Relaxed crystal structures

NbS2Cl2 (Cm), relaxed in r2SCAN+rVV10:
{"group": "Cm", "cell": {"a": 12.964, "b": 5.048, "c": 6.69, "beta": 105.44}, "sites": [["Nb", "2a", 0, 0, 0.222], ["Nb", "2a", 0.0005, 0, 0.7743], ["S", "4b", 0.1377, 0.1982, 0.0699], ["S", "4b", 0.1188, 0.1986, 0.5587], ["Cl", "2a", 0.8451, 0, 0.917], ["Cl", "2a", 0.8616, 0, 0.4274], ["Cl", "2a", 0.4378, 0, 0.2047], ["Cl", "2a", 0.4381, 0, 0.7271]]}

NbS2ICl (Cm), relaxed in r2SCAN+rVV10:
{"group": "Cm", "cell": {"a": 13.08, "b": 5.608, "c": 6.899, "beta": 106.2}, "sites": [["Nb", "2a", 0, 0, 0.22], ["Nb", "2a", -0.0011, 0, 0.7731], ["S", "4b", 0.1337, 0.1797, 0.067], ["S", "4b", 0.114, 0.18, 0.5574], ["Cl", "2a", 0.8457, 0, 0.9166], ["Cl", "2a", 0.8619, 0, 0.4235], ["I", "2a", 0.4251, 0, 0.2046], ["I", "2a", 0.4199, 0, 0.7078]]}

NbS2BrCl (Cm), relaxed in r2SCAN+D4:
{"group": "Cm", "cell": {"a": 13.074, "b": 5.294, "c": 6.755, "beta": 105.55}, "sites": [["Nb", "2a", 0, 0, 0.221], ["Nb", "2a", 0.0001, 0, 0.7735], ["S", "4b", 0.1354, 0.1894, 0.0678], ["S", "4b", 0.1162, 0.1898, 0.5572], ["Cl", "2a", 0.8463, 0, 0.917], ["Cl", "2a", 0.8625, 0, 0.4263], ["Br", "2a", 0.4315, 0, 0.2055], ["Br", "2a", 0.4307, 0, 0.7172]]}

Nb2S4IBr3 (Cm), relaxed in r2SCAN+D4:
{"group": "Cm", "cell": {"a": 13.5, "b": 5.54, "c": 6.912, "beta": 105.35}, "sites": [["Nb", "2a", 0, 0, 0.222], ["Nb", "2a", 0.0007, 0, 0.7775], ["S", "4b", 0.1302, 0.1816, 0.0675], ["S", "4b", 0.11, 0.1819, 0.5558], ["Br", "2a", 0.8401, 0, 0.911], ["Br", "2a", 0.8551, 0, 0.43], ["I", "2a", 0.4243, 0, 0.2087], ["Br", "2a", 0.441, 0, 0.7272]]}

Nb2S4IBr3 (Cm), relaxed in r2SCAN+rVV10:
{"group": "Cm", "cell": {"a": 13.349, "b": 5.522, "c": 6.904, "beta": 105.47}, "sites": [["Nb", "2a", 0, 0, 0.222], ["Nb", "2a", 0.0006, 0, 0.7773], ["S", "4b", 0.1317, 0.1824, 0.0679], ["S", "4b", 0.1115, 0.1828, 0.5563], ["Br", "2a", 0.838, 0, 0.9102], ["Br", "2a", 0.8532, 0, 0.4292], ["I", "2a", 0.4236, 0, 0.2084], ["Br", "2a", 0.4397, 0, 0.7265]]}

NbSe2IBr (Cm), relaxed in r2SCAN+rVV10:
{"group": "Cm", "cell": {"a": 6.923, "b": 11.892, "c": 7.315, "beta": 110.94}, "sites": [["Nb", "4b", 0, 0.1234, 0], ["Se", "2a", 0.1453, 0, 0.3189], ["Se", "2a", 0.3347, 0, 0.1195], ["Se", "2a", 0.8704, 0, 0.6796], ["Se", "2a", 0.6663, 0, 0.8666], ["I", "4b", 0.2704, 0.2991, 0.2482], ["Br", "4b", 0.7246, 0.2888, 0.7813]]}
